Relaxed surfaces of N3TiRe4 (P63/mmc)

Miller indices refer to the conventional cell with roughly a = 2.9 Å, c = 49.6 Å. A slab's termination, or an adsorbate's site, needn't be the most stable one. Unless it was free, the lattice is the bulk crystal's, which may come from another functional.

A (0001) slab (24 N, 32 Re and 8 Ti atoms), relaxed in r2SCAN:
64
Lattice="2.8652 0 0 0 4.9627 0 0 0 63.9119" pbc="T T F"
N 1.433 0.72 7.682
Re 0 1.671 8.697
Re 1.433 4.083 8.775
Re 1.433 0.83 10.794
Re 0 3.307 10.814
N 0 1.661 12.156
N 1.433 4.145 12.279
Re 1.433 0.845 13.626
Re 0 3.301 13.63
Re 0 1.655 15.689
Re 1.433 4.143 15.69
N 1.433 0.829 17.075
N 0 3.312 17.052
Ti 0 1.656 18.457
Ti 1.433 4.143 18.461
N 0 0.005 19.653
N 1.433 2.485 19.653
Ti 1.433 0.831 20.843
Ti 0 3.313 20.843
N 0 1.659 22.244
N 1.433 4.14 22.245
Re 1.433 0.831 23.614
Re 0 3.313 23.613
Re 0 1.658 25.674
Re 1.433 4.139 25.674
N 1.433 0.832 27.093
N 0 3.313 27.092
Re 0 1.66 28.492
Re 1.433 4.142 28.491
Re 1.433 0.833 30.548
Re 0 3.314 30.548
N 0 1.661 31.956
N 1.433 4.142 31.956
Re 1.433 0.833 33.364
Re 0 3.314 33.364
Re 0 1.66 35.42
Re 1.433 4.141 35.42
N 1.433 0.832 36.819
N 0 3.313 36.819
Re 0 1.658 38.238
Re 1.433 4.14 38.238
Re 1.433 0.832 40.299
Re 0 3.313 40.298
N 0 1.659 41.667
N 1.433 4.14 41.668
Ti 1.433 0.832 43.069
Ti 0 3.312 43.069
N 0 0.004 44.259
N 1.433 2.486 44.258
Ti 0 1.662 45.451
Ti 1.433 4.137 45.455
N 0 3.311 46.837
N 1.433 0.831 46.86
Re 0 1.661 48.222
Re 1.433 4.137 48.222
Re 1.433 0.82 50.281
Re 0 3.327 50.286
N 0 1.664 51.633
N 1.433 4.142 51.756
Re 1.433 0.825 53.098
Re 0 3.311 53.118
Re 0 1.602 55.137
Re 1.433 4.152 55.215
N 0 3.202 56.23

A (0001) slab (12 N, 16 Re and 4 Ti atoms), relaxed in r2SCAN with the first 26 atoms held:
32
Lattice="2.8652 0 0 -1.4326 2.4814 0 0 0 62.5038" pbc="T T F"
N 0 1.654 12.213
Re 1.433 0.827 13.634
Re 0 1.654 15.693
N 1.433 0.827 17.06
Ti 0 1.654 18.465
N 0 0 19.653
Ti 1.433 0.827 20.841
N 0 1.654 22.246
Re 1.433 0.827 23.613
Re 0 1.654 25.672
N 1.433 0.827 27.093
Re 0 1.654 28.49
Re 1.433 0.827 30.548
N 0 1.654 31.956
Re 1.433 0.827 33.364
Re 0 1.654 35.422
N 1.433 0.827 36.819
Re 0 1.654 38.24
Re 1.433 0.827 40.299
N 0 1.654 41.666
Ti 1.433 0.827 43.071
N 0 0 44.259
Ti 0 1.654 45.447
N 1.433 0.827 46.852
Re 0 1.654 48.219
Re 1.433 0.827 50.278
N 1.433 0.827 7.545
Re 0 1.654 8.644
Re 1.433 0.827 10.803
N 0 1.654 51.697
Re 1.433 0.827 53.092
Re 0 1.654 55.097
